Relaxed structures from a DFT study of an O vacancy near the interface of amorphous Al2O3 on amorphous InGaZn4O7

They can include metastable forms and reference structures, such as a clean host or a free molecule. Learned potentials proposed many of the starting structures, and made any amorphous part.

A reaction's end (Al52Ga11HIn11O154Zn44, charge +1), relaxed in r2SCAN:
273
Lattice="11 0 0 0 11 0 0 0 25.5228" pbc="T T T"
O 2.184 0.312 0.009
Al 3.626 1.342 0.042
Zn 3.563 4.384 0.045
Zn 0.558 1.324 0.184
O 5.514 3.884 0.171
O 8.574 7.751 0.18
Al 10.694 4.575 0.364
Zn 2.278 6.947 0.366
Zn 10.532 7.9 0.443
Zn 5.101 8.628 0.381
Ga 6.663 0.498 0.493
O 7.018 9.728 0.582
In 7.573 5.821 0.664
O 3.22 8.83 0.794
Zn 8.617 2.317 1.411
O 3.002 5.588 1.455
O 6.013 7.194 1.452
O 3.947 1.865 1.701
O 10.424 1.568 1.822
O 6.876 1.362 2.104
O 7.747 3.987 2.067
O 0.875 7.601 2.119
In 7.753 8.454 2.12
In 5.684 3.189 2.241
O 10.853 4.473 2.162
Zn 4.469 6.499 2.401
Zn 1.363 5.704 2.589
O 8.697 6.606 2.578
Zn 2.381 8.89 2.614
Zn 10.701 10.894 2.742
O 9.538 9.37 2.947
Ga 3.045 0.948 3.042
O 1.658 10.667 3.036
Zn 0.332 2.766 3.169
O 4.849 4.858 3.371
Zn 10.472 7.684 3.535
In 8.943 4.817 3.632
O 3.79 7.889 3.635
O 6.952 9.59 3.659
Zn 6.274 0.558 3.784
O 2.155 2.413 3.82
O 4.366 10.928 3.807
O 5.429 2.441 4.291
Zn 5.282 8.896 4.434
O 1.963 5.461 4.467
Ga 8.657 10.053 4.589
O 10.19 3.354 4.721
In 3.413 3.827 4.708
O 10.281 0.189 4.763
Zn 5.761 5.705 4.847
O 0.898 8.376 4.887
O 9.921 6.302 5.047
Zn 2.584 7.317 5.083
Zn 1.036 10.335 5.09
O 7.56 4.95 5.277
O 7.67 0.492 5.35
O 6.351 7.336 5.589
Zn 4.273 0.437 5.689
In 0.364 4.836 5.743
O 8.891 8.667 5.774
Zn 9.443 1.63 5.879
Ga 8.136 6.866 5.925
In 6.478 3.088 5.979
O 2.409 0.202 6.174
O 4.784 4.489 6.158
O 5.119 9.727 6.184
O 1.846 3.571 6.606
In 10.706 7.972 6.63
O 3.27 7.723 6.844
Zn 6.679 10.735 6.888
O 5.421 1.437 6.982
Zn 1.496 1.639 6.984
O 8.148 2.58 7.129
Zn 5.335 8.138 7.259
O 0.568 6.161 7.415
Zn 2.725 9.574 7.417
O 10.662 1.523 7.552
O 0.734 9.46 7.572
O 8.814 6.96 7.722
Zn 4.675 5.094 7.967
Zn 2.303 6.803 8.217
Zn 4.226 1.122 8.493
Ga 1.961 3.837 8.472
O 5.622 6.71 8.529
O 6.75 9.623 8.469
Zn 7.016 2.173 8.649
Zn 9.715 2.91 8.565
Zn 10.994 10.884 8.625
O 2.57 2.115 8.806
O 5.922 3.897 8.893
Zn 10.186 5.766 8.902
O 3.826 10.265 8.876
O 3.073 5.143 9.073
Zn 7.19 5.583 9.094
In 8.37 8.518 9.172
O 8.741 4.505 9.321
O 0.365 4.001 9.355
O 9.475 10.2 9.71
O 5.655 1.388 9.868
O 2.367 7.671 9.887
O 8.546 2.074 10.061
Zn 5.701 10.292 10.13
O 1.155 0.017 10.208
O 10.38 7.197 10.212
Zn 5.482 7.351 10.374
Ga 5.355 3.116 10.534
O 7.492 7.124 10.46
In 2.801 9.599 10.621
Ga 8.538 0.425 10.868
In 2.176 1.737 10.903
Ga 1.008 7.294 11.044
Ga 8.446 3.684 11.139
Zn 3.369 5.236 11.204
O 4.732 8.889 11.249
O 3.71 3.29 11.314
Zn 0.393 4.407 11.316
Zn 10.779 10.046 11.388
O 7.143 10.45 11.427
O 6.669 3.955 11.506
O 3.368 0.27 11.832
O 9.62 4.99 11.806
Zn 8.964 6.985 11.765
O 4.921 6.167 11.898
O 1.634 5.794 12.033
O 1.173 8.851 12.007
O 0.788 2.703 12.119
O 9.793 0.482 12.196
O 9.398 8.708 12.615
Zn 6.461 5.408 12.807
O 8.574 2.742 12.926
Zn 4.717 7.847 12.978
Zn 7.735 9.595 13.047
Ga 10.276 2.015 13.135
Al 3.705 0.309 13.485
H 5.965 1.682 13.54
O 8.037 6.283 13.615
Zn 0.004 8.631 13.668
Zn 9.669 5.26 13.776
O 2.989 7.485 13.858
Zn 4.449 3.325 14.035
Al 1.953 6.043 13.995
Ga 7.192 2.509 14.131
Zn 1.647 2.776 14.125
O 6.312 8.32 14.111
O 3.346 1.763 14.213
O 2.81 4.448 14.174
O 0.182 6.724 14.176
O 0.383 1.234 14.335
O 10.649 3.772 14.388
O 6.23 4.175 14.358
O 4.157 9.908 14.408
O 7.23 10.595 14.649
O 1.283 9.63 14.815
Al 7.582 7.346 14.989
Al 2.828 8.789 15.004
Al 5.782 9.771 15.282
Al 0.415 0.021 15.539
O 7.898 1.914 15.773
O 9.069 7.875 15.831
O 1.731 5.935 15.899
O 9.762 10.462 15.94
Al 8.157 0.199 15.98
O 4.359 5.743 16.029
Al 0.138 6.75 16.003
Al 10.842 3.848 16.122
Al 2.995 4.473 16.13
Al 5.914 4.814 16.083
O 1.565 3.254 16.236
O 4.626 3.283 16.154
O 6.869 6.394 16.267
O 5.337 0.171 16.551
O 10.079 5.456 16.562
O 3.175 8.331 16.64
O 6.321 8.886 16.719
O 0.961 0.546 17.041
O 7.41 4.169 16.986
Al 9.762 9.007 16.967
Al 4.877 1.809 17.099
O 0.352 8.201 17.053
O 9.928 2.914 17.234
Al 1.658 2.012 17.521
Al 8.02 2.566 17.513
Al 8.545 5.399 17.538
Al 3.572 6.506 17.472
O 7.757 10.976 17.716
Al 6.449 7.475 17.839
O 3.324 1.549 17.934
O 3.076 4.753 17.924
Al 1.913 8.624 17.888
Al 6.09 10.249 17.985
O 6.209 2.333 18.202
O 5.069 6.548 18.481
O 7.811 6.62 18.603
O 2.441 7.175 18.666
O 9.514 9.433 18.673
O 2.242 10.041 18.838
O 1.134 2.946 18.921
O 8.836 1.895 19.054
Al 10.239 3.086 19.09
O 9.187 4.575 19.084
O 6.011 8.829 19.108
Al 8.96 0.137 19.236
Al 3.348 0.355 19.248
O 5.106 0.138 19.326
Al 2.529 4.188 19.482
Al 5.773 3.089 19.719
O 3.969 3.112 20.1
O 6.487 4.68 20.074
O 1.154 5.289 20.083
Al 5.222 5.914 20.124
O 0.754 8.415 20.128
Al 10.023 8.494 20.067
Al 8.219 5.614 20.165
O 10.695 0.253 20.269
Al 2.042 6.949 20.365
Al 1.2 10.15 20.425
O 9.391 6.971 20.487
Al 5.056 8.637 20.59
O 7.777 10.815 20.558
O 3.589 5.576 20.66
O 2.465 0.429 20.793
Al 6.12 0.339 20.859
O 10.55 3.031 20.935
O 3.325 8.332 20.999
O 5.925 2.062 21.153
O 5.873 7.154 21.218
Al 0.585 4.359 21.435
O 9.535 9.179 21.648
Al 10.756 1.433 21.668
O 5.313 9.986 21.67
Al 4.274 2.628 21.846
O 8.385 5.544 22.041
O 2.201 3.756 22.061
O 1.842 6.638 22.162
Al 9.047 7.292 22.203
Al 8.424 10.485 22.229
O 0.972 10.056 22.366
O 9.248 1.132 22.523
Al 3.298 5.33 22.527
Al 2.365 0.316 22.585
O 3.975 1.147 22.779
O 4.728 4.08 22.821
Al 2.988 8.069 22.77
O 1.073 1.608 22.947
O 6.855 0.315 23.01
O 10.802 4.802 22.981
O 7.65 7.93 23.021
Al 5.987 7.217 23.102
O 4.221 6.824 23.186
O 10.448 7.49 23.299
O 7.563 3.378 23.408
Al 8.969 4.576 23.355
Al 10.633 9.308 23.383
Al 5.084 10.567 23.392
Al 7.913 1.659 23.55
O 3.271 9.846 23.506
Al 0.828 6.351 23.677
Al 1.65 3.258 23.781
O 8.984 9.948 23.9
Al 6.05 4.213 24.005
O 2.289 5.09 24.108
O 5.768 8.864 24.104
O 6.545 5.875 24.229
O 1.948 7.864 24.246
Al 7.719 8.889 24.558
O 3.029 2.729 24.759
Al 2.132 9.566 25.025
O 5.058 0.41 25.091
O 0.408 3.159 25.123
O 9.085 4.726 25.143
O 0.307 9.541 25.104
O 8.04 1.474 25.276
O 0.358 6.142 25.452

A reaction's end (Al52Ga11HIn11O154Zn44, charge +1), relaxed in r2SCAN:
273
Lattice="11 0 0 0 11 0 0 0 25.5228" pbc="T T T"
O 2.188 0.313 0.009
Al 3.631 1.342 0.061
Zn 3.569 4.38 0.061
Zn 0.561 1.315 0.22
O 5.522 3.886 0.18
O 8.571 7.753 0.176
Al 10.688 4.567 0.355
Zn 2.258 6.961 0.382
Zn 10.526 7.901 0.435
Zn 5.098 8.632 0.383
Ga 6.648 0.497 0.519
O 7.013 9.727 0.582
In 7.57 5.815 0.672
O 3.217 8.836 0.798
Zn 8.622 2.303 1.42
O 3 5.595 1.45
O 6.02 7.196 1.437
O 3.964 1.866 1.717
O 10.426 1.551 1.844
O 6.878 1.365 2.126
O 7.765 3.979 2.072
O 10.858 4.466 2.148
O 0.88 7.6 2.082
In 7.752 8.454 2.13
In 5.707 3.193 2.285
Zn 4.47 6.517 2.392
Zn 1.361 5.695 2.585
O 8.704 6.6 2.574
Zn 2.365 8.893 2.637
Zn 10.718 10.894 2.816
O 9.543 9.358 2.979
Ga 3.056 0.951 3.065
O 1.678 10.679 3.054
Zn 0.339 2.773 3.174
O 4.88 4.873 3.333
Zn 10.491 7.672 3.51
In 8.951 4.814 3.642
O 3.805 7.908 3.63
O 6.96 9.584 3.669
O 2.167 2.432 3.818
O 4.413 10.983 3.837
Zn 6.326 0.619 3.854
O 5.481 2.506 4.414
Zn 5.254 8.985 4.444
O 1.96 5.465 4.452
Ga 8.655 10.012 4.628
O 10.206 3.369 4.719
In 3.44 3.844 4.676
O 10.289 0.165 4.808
Zn 5.747 5.756 4.839
O 0.949 8.385 4.822
O 9.963 6.32 5.047
Zn 2.623 7.299 5.085
Zn 1.05 10.336 5.201
O 7.572 5.014 5.279
O 7.671 0.442 5.369
O 6.366 7.393 5.565
Zn 4.324 0.575 5.705
In 0.392 4.823 5.75
Zn 9.426 1.585 5.916
Ga 8.142 6.858 5.905
O 8.924 8.656 5.859
O 4.65 4.679 6.109
O 2.468 0.268 6.179
In 6.461 3.251 6.199
O 5.047 9.776 6.227
In 10.795 7.96 6.568
O 1.859 3.586 6.667
O 3.266 7.739 6.849
Zn 6.641 10.823 6.924
Zn 1.53 1.665 7.004
O 5.408 1.481 7.083
O 8.191 2.46 7.172
Zn 5.345 8.136 7.21
O 0.608 6.178 7.414
O 0.81 9.51 7.442
Zn 2.881 9.642 7.394
O 10.717 1.512 7.57
O 8.719 6.848 7.732
Zn 4.669 5.118 7.996
O 6.246 4.053 8.222
Zn 2.369 6.794 8.241
Zn 9.691 2.878 8.527
Ga 1.981 3.84 8.526
O 5.588 6.772 8.53
O 6.745 9.662 8.456
Zn 4.268 1.258 8.625
Zn 0.032 10.856 8.573
Zn 6.966 2.381 8.847
Zn 7.287 5.639 8.849
O 2.577 2.139 8.936
Zn 10.254 5.734 8.89
O 3.857 10.363 8.963
In 8.338 8.501 9.051
O 3.125 5.105 9.178
O 8.796 4.5 9.33
O 0.381 4.017 9.377
O 9.465 10.157 9.641
O 2.419 7.699 9.888
O 5.67 1.443 10.045
O 8.563 2.066 10.097
Zn 5.684 10.269 10.073
O 10.487 7.173 10.172
O 1.141 10.966 10.182
O 7.512 7.155 10.419
Zn 5.479 7.315 10.368
In 2.817 9.604 10.66
Ga 8.53 0.371 10.795
In 2.175 1.663 10.988
Ga 1.103 7.218 11.044
Ga 8.463 3.747 11.082
O 6.65 3.98 11.335
Zn 0.412 4.392 11.324
Zn 3.499 5.01 11.275
O 4.761 8.884 11.266
Zn 10.764 9.952 11.269
O 7.088 10.504 11.432
Ga 5.566 2.444 11.614
Zn 9.035 6.93 11.625
O 3.785 3.087 11.673
O 9.649 5.027 11.799
O 4.905 6.175 11.908
O 1.14 8.788 12.02
O 3.063 0.136 12.104
O 9.77 0.382 12.144
O 0.736 2.665 12.118
O 1.695 5.724 12.05
O 9.34 8.661 12.51
Zn 6.452 5.397 12.735
Zn 7.55 9.261 12.777
O 8.634 2.861 12.926
Ga 10.222 1.918 13.003
Zn 4.625 7.847 12.957
O 8.006 6.272 13.606
Zn 10.931 8.566 13.556
Al 2.953 0.031 13.822
Zn 9.566 5.194 13.766
O 2.949 7.428 13.894
H 6.828 0.387 13.966
Ga 7.09 2.611 13.971
Zn 4.321 3.076 14
Al 1.921 5.971 14.006
O 6.326 8.344 14.081
Zn 1.539 2.819 14.152
O 2.807 4.398 14.21
O 0.21 6.805 14.21
O 6.178 4.224 14.316
O 0.179 1.333 14.401
O 3.106 1.605 14.435
O 10.797 4.001 14.438
O 4.113 9.808 14.446
O 7.145 10.652 14.537
O 1.568 9.97 14.675
Al 7.559 7.32 14.98
Al 2.838 8.693 15.066
Al 5.677 9.743 15.285
Al 0.373 0.087 15.542
O 7.814 1.93 15.675
O 9.025 7.878 15.818
O 9.721 10.432 15.826
Al 8.158 0.249 15.944
O 1.709 5.899 15.929
Al 5.879 4.823 16.032
O 4.316 5.722 16.047
Al 0.149 6.762 16.006
O 4.611 3.252 16.096
Al 2.997 4.423 16.131
Al 10.874 3.937 16.171
O 6.764 6.43 16.236
O 1.546 3.243 16.289
O 5.333 0.163 16.522
O 10.096 5.526 16.667
O 3.151 8.295 16.702
O 6.362 8.919 16.68
O 7.398 4.205 16.947
O 0.377 8.302 16.931
Al 9.73 9.015 16.927
O 0.829 0.551 17.091
Al 4.843 1.799 17.062
O 9.873 2.979 17.203
Al 1.624 1.987 17.538
Al 7.989 2.59 17.454
Al 3.526 6.461 17.488
Al 8.558 5.374 17.584
O 7.77 10.992 17.657
Al 6.416 7.468 17.806
O 3.298 1.519 17.91
O 3.085 4.699 17.942
Al 1.873 8.605 17.947
Al 6.101 10.266 17.971
O 6.184 2.345 18.155
O 5.021 6.579 18.49
O 7.772 6.608 18.584
O 9.502 9.436 18.634
O 2.361 7.111 18.658
O 2.253 10.047 18.829
O 1.098 2.922 18.934
O 8.815 1.894 19.005
Al 10.205 3.083 19.093
O 9.151 4.566 19.123
O 5.997 8.838 19.068
Al 8.975 0.149 19.222
O 5.122 0.155 19.311
Al 3.359 0.357 19.252
Al 2.506 4.156 19.498
Al 5.752 3.079 19.69
Al 9.998 8.502 20.045
O 3.95 3.079 20.098
O 6.453 4.676 20.056
O 1.128 5.263 20.092
Al 5.194 5.91 20.116
O 0.735 8.428 20.051
Al 8.173 5.623 20.177
O 10.681 0.257 20.251
Al 2.029 6.91 20.369
Al 1.192 10.156 20.412
O 9.353 6.986 20.468
O 7.78 10.811 20.531
Al 5.049 8.628 20.564
O 3.566 5.557 20.658
O 2.46 0.429 20.784
Al 6.128 0.338 20.867
O 10.519 3.017 20.94
O 3.314 8.313 20.974
O 5.934 2.066 21.13
O 5.87 7.15 21.197
Al 0.559 4.339 21.446
O 9.533 9.183 21.629
O 5.303 9.976 21.649
Al 10.75 1.424 21.672
Al 4.293 2.617 21.843
O 8.368 5.551 22.037
O 2.18 3.75 22.06
O 1.826 6.64 22.158
Al 9.039 7.296 22.194
Al 8.419 10.479 22.217
O 0.966 10.047 22.335
O 9.24 1.122 22.52
Al 3.288 5.315 22.532
Al 2.365 0.31 22.577
O 3.983 1.135 22.761
O 4.724 4.071 22.817
Al 2.979 8.063 22.759
O 1.074 1.595 22.94
O 6.846 0.315 22.973
O 10.777 4.807 22.979
O 7.641 7.939 23.008
Al 5.982 7.214 23.094
O 4.216 6.817 23.164
O 10.444 7.493 23.282
O 7.554 3.37 23.403
Al 8.948 4.579 23.355
Al 10.632 9.308 23.377
Al 5.077 10.559 23.384
O 3.262 9.842 23.492
Al 7.907 1.651 23.552
Al 0.819 6.347 23.676
Al 1.656 3.243 23.788
O 8.977 9.944 23.887
Al 6.043 4.209 24.012
O 2.282 5.079 24.104
O 5.759 8.865 24.096
O 6.545 5.873 24.216
O 1.949 7.859 24.242
Al 7.714 8.888 24.558
O 3.04 2.724 24.762
Al 2.134 9.565 25.028
O 5.058 0.411 25.085
O 0.405 3.145 25.119
O 9.075 4.72 25.14
O 0.309 9.543 25.086
O 8.023 1.464 25.279
O 0.344 6.137 25.439

A reaction's end (Al52Ga11HIn11O154Zn44, charge +1), relaxed in HSE06:
273
Lattice="11 0 0 0 11 0 0 0 25.5228" pbc="T T T"
Al 3.635 1.339 0.037
Zn 3.588 4.387 0.05
Zn 0.561 1.323 0.185
O 5.537 3.894 0.164
O 8.569 7.758 0.162
Al 10.7 4.579 0.333
Zn 2.249 6.973 0.36
Zn 10.525 7.907 0.401
Zn 5.101 8.636 0.361
Ga 6.654 0.498 0.495
O 7.016 9.729 0.561
In 7.58 5.825 0.659
O 3.213 8.837 0.767
Zn 8.619 2.304 1.397
O 3.001 5.611 1.423
O 6.02 7.202 1.415
O 3.969 1.864 1.691
O 10.429 1.555 1.816
O 6.877 1.365 2.097
O 7.769 3.987 2.051
O 10.871 4.479 2.115
O 0.871 7.606 2.068
In 7.743 8.454 2.105
In 5.723 3.197 2.262
Zn 4.465 6.528 2.371
O 8.674 6.594 2.549
Zn 1.364 5.703 2.558
Zn 2.36 8.905 2.598
Zn 10.687 10.9 2.787
Ga 3.05 0.966 3.033
O 9.522 9.354 2.956
O 1.666 10.691 3.03
Zn 0.325 2.795 3.149
O 4.866 4.874 3.299
Zn 10.475 7.676 3.491
In 8.925 4.823 3.63
O 3.787 7.915 3.61
O 6.949 9.578 3.636
O 4.394 0.014 3.829
Zn 6.305 0.644 3.841
O 2.17 2.448 3.785
O 5.534 2.538 4.359
O 1.943 5.469 4.437
Zn 5.264 8.961 4.426
In 3.426 3.866 4.618
Ga 8.627 9.995 4.605
O 10.189 3.4 4.678
O 10.252 0.153 4.779
Zn 5.74 5.722 4.823
O 0.914 8.384 4.82
O 9.94 6.321 5.022
Zn 2.597 7.316 5.06
Zn 1.024 10.335 5.122
O 7.562 5.014 5.268
O 7.652 0.419 5.357
O 6.327 7.371 5.554
Zn 4.232 0.497 5.705
In 0.366 4.838 5.722
O 8.888 8.634 5.833
Zn 9.376 1.549 5.921
Ga 8.1 6.846 5.9
O 4.623 4.644 6.074
O 2.378 0.229 6.182
In 6.418 3.229 6.184
O 5.029 9.748 6.193
In 10.746 7.946 6.54
O 1.775 3.593 6.656
O 3.207 7.734 6.842
Zn 6.581 10.821 6.892
O 5.334 1.472 7.019
Zn 1.471 1.667 6.992
O 8.142 2.46 7.156
Zn 5.266 8.115 7.195
O 0.517 6.168 7.412
Zn 2.762 9.616 7.426
O 0.743 9.428 7.497
O 10.652 1.485 7.565
O 8.661 6.843 7.728
Zn 4.648 5.134 7.956
O 6.211 4.047 8.203
Zn 2.277 6.803 8.228
O 6.684 9.698 8.448
Zn 9.649 2.86 8.542
Ga 1.942 3.832 8.508
O 5.55 6.775 8.534
Zn 4.207 1.22 8.573
Zn 10.97 10.822 8.552
O 2.491 2.097 8.839
Zn 6.945 2.375 8.826
Zn 7.262 5.605 8.866
Zn 10.2 5.733 8.925
In 8.214 8.492 9.013
O 3.786 10.342 8.953
O 3.072 5.129 9.091
O 0.368 3.998 9.414
O 8.771 4.465 9.396
O 9.423 10.076 9.601
O 2.362 7.688 9.893
O 5.613 1.439 9.976
O 8.53 2.029 10.085
Zn 5.65 10.264 10.102
O 1.085 10.93 10.164
O 10.45 7.095 10.286
O 7.479 7.117 10.376
Zn 5.458 7.293 10.392
Ga 8.511 0.327 10.746
In 2.776 9.598 10.661
In 2.065 1.651 10.901
Ga 8.404 3.675 11.149
Ga 1.087 7.198 11.078
Zn 3.445 5.085 11.201
O 4.699 8.873 11.241
Zn 10.706 9.795 11.203
O 3.579 3.15 11.332
O 6.587 3.95 11.348
Zn 0.345 4.4 11.338
Ga 5.332 2.565 11.405
O 7.117 10.42 11.381
Zn 8.91 6.985 11.668
O 9.582 4.961 11.902
O 4.888 6.152 11.952
O 1.136 8.764 12.041
O 2.994 0.174 12.076
O 9.803 0.28 12.054
O 1.675 5.719 12.094
O 0.712 2.675 12.177
O 9.357 8.653 12.629
Zn 6.419 5.317 12.798
Ga 10.211 1.787 12.917
H 5.473 1.977 12.936
O 8.548 2.587 12.853
Zn 4.722 7.896 12.972
Zn 7.704 9.626 13.03
O 7.929 6.344 13.587
Zn 10.985 8.571 13.618
Al 2.978 0.016 13.789
Zn 9.687 5.557 13.77
O 2.989 7.485 13.896
Al 2.054 5.996 13.998
Zn 1.642 2.736 14.093
O 6.3 8.394 14.097
Zn 4.553 2.861 14.15
O 2.817 4.353 14.193
O 0.24 6.718 14.269
O 0.136 1.422 14.422
O 6.447 4.106 14.42
O 3.128 1.563 14.464
O 4.142 9.863 14.475
Ga 8.076 3.184 14.561
O 7.228 10.665 14.634
O 1.568 9.977 14.656
O 9.812 3.927 14.759
Al 7.515 7.391 14.984
Al 2.9 8.738 15.088
Al 5.778 9.84 15.254
Al 0.392 0.127 15.533
O 9.015 7.877 15.833
O 7.981 1.924 15.901
O 1.844 5.947 15.919
O 9.782 10.439 15.873
Al 8.165 0.208 15.972
O 4.37 5.678 16.017
O 4.654 3.227 16.101
Al 3.024 4.412 16.089
Al 5.954 4.822 16.057
Al 0.276 6.732 16.098
O 1.436 3.31 16.198
O 6.795 6.428 16.247
Al 10.731 3.894 16.251
O 5.362 0.2 16.567
O 3.159 8.291 16.714
O 6.315 8.912 16.693
O 10.222 5.546 16.824
O 0.411 8.297 16.942
Al 9.755 9.003 16.926
O 0.915 0.603 17.046
O 7.505 4.2 16.958
Al 4.888 1.804 17.131
O 9.91 2.94 17.382
Al 3.528 6.448 17.439
Al 1.633 2.059 17.509
Al 8.023 2.574 17.619
Al 8.613 5.398 17.651
O 7.782 10.966 17.716
Al 6.41 7.473 17.803
O 3.305 1.578 17.917
O 3.085 4.666 17.897
Al 1.899 8.602 17.976
Al 6.101 10.25 17.971
O 6.206 2.407 18.213
O 5.021 6.552 18.461
O 7.762 6.607 18.61
O 2.37 7.08 18.642
O 9.534 9.421 18.639
O 2.268 10.062 18.826
O 1.13 2.94 18.941
O 8.803 1.88 19.14
O 5.974 8.831 19.077
Al 8.959 0.119 19.243
Al 3.355 0.388 19.241
Al 10.222 3.071 19.184
O 9.141 4.557 19.192
O 5.12 0.177 19.305
Al 2.52 4.155 19.474
Al 5.753 3.105 19.753
O 0.765 8.43 20.03
O 3.955 3.098 20.11
O 6.452 4.697 20.093
O 1.155 5.249 20.096
Al 5.198 5.934 20.104
Al 10.027 8.502 20.051
Al 8.163 5.64 20.211
O 10.693 0.248 20.253
Al 2.064 6.893 20.361
Al 1.205 10.164 20.403
O 9.357 6.997 20.474
O 3.578 5.566 20.649
Al 5.048 8.641 20.571
O 7.766 10.774 20.55
O 2.465 0.441 20.779
Al 6.123 0.344 20.863
O 10.573 3.002 20.982
O 3.319 8.307 20.965
O 5.915 2.065 21.162
O 5.871 7.164 21.194
Al 0.607 4.334 21.46
O 9.558 9.187 21.634
O 5.285 9.995 21.644
Al 10.768 1.393 21.688
Al 4.255 2.631 21.861
O 2.222 3.732 22.071
O 8.38 5.571 22.054
O 1.84 6.629 22.145
Al 9.049 7.31 22.197
Al 8.418 10.467 22.222
O 0.971 10.062 22.324
O 9.244 1.11 22.514
Al 3.306 5.321 22.531
Al 2.37 0.312 22.573
Al 2.989 8.061 22.746
O 3.971 1.142 22.776
O 4.734 4.08 22.822
O 6.85 0.31 22.976
O 1.084 1.591 22.952
O 10.797 4.812 22.971
O 7.644 7.959 22.991
Al 5.991 7.222 23.085
O 4.226 6.822 23.156
O 10.456 7.496 23.274
O 7.575 3.378 23.392
Al 8.969 4.586 23.352
Al 10.64 9.31 23.359
Al 5.078 10.564 23.378
Al 7.908 1.653 23.532
O 3.265 9.841 23.474
Al 0.831 6.349 23.66
Al 1.669 3.25 23.792
O 8.986 9.94 23.884
Al 6.063 4.219 24.002
O 2.292 5.087 24.094
O 5.763 8.866 24.078
O 6.555 5.883 24.208
O 1.95 7.865 24.213
Al 7.715 8.893 24.547
O 3.042 2.733 24.767
Al 2.136 9.57 24.999
O 5.06 0.404 25.075
O 0.408 3.156 25.101
O 9.085 4.735 25.129
O 0.317 9.546 25.063
O 8.02 1.47 25.255
O 0.352 6.147 25.417
O 2.191 0.315 25.508
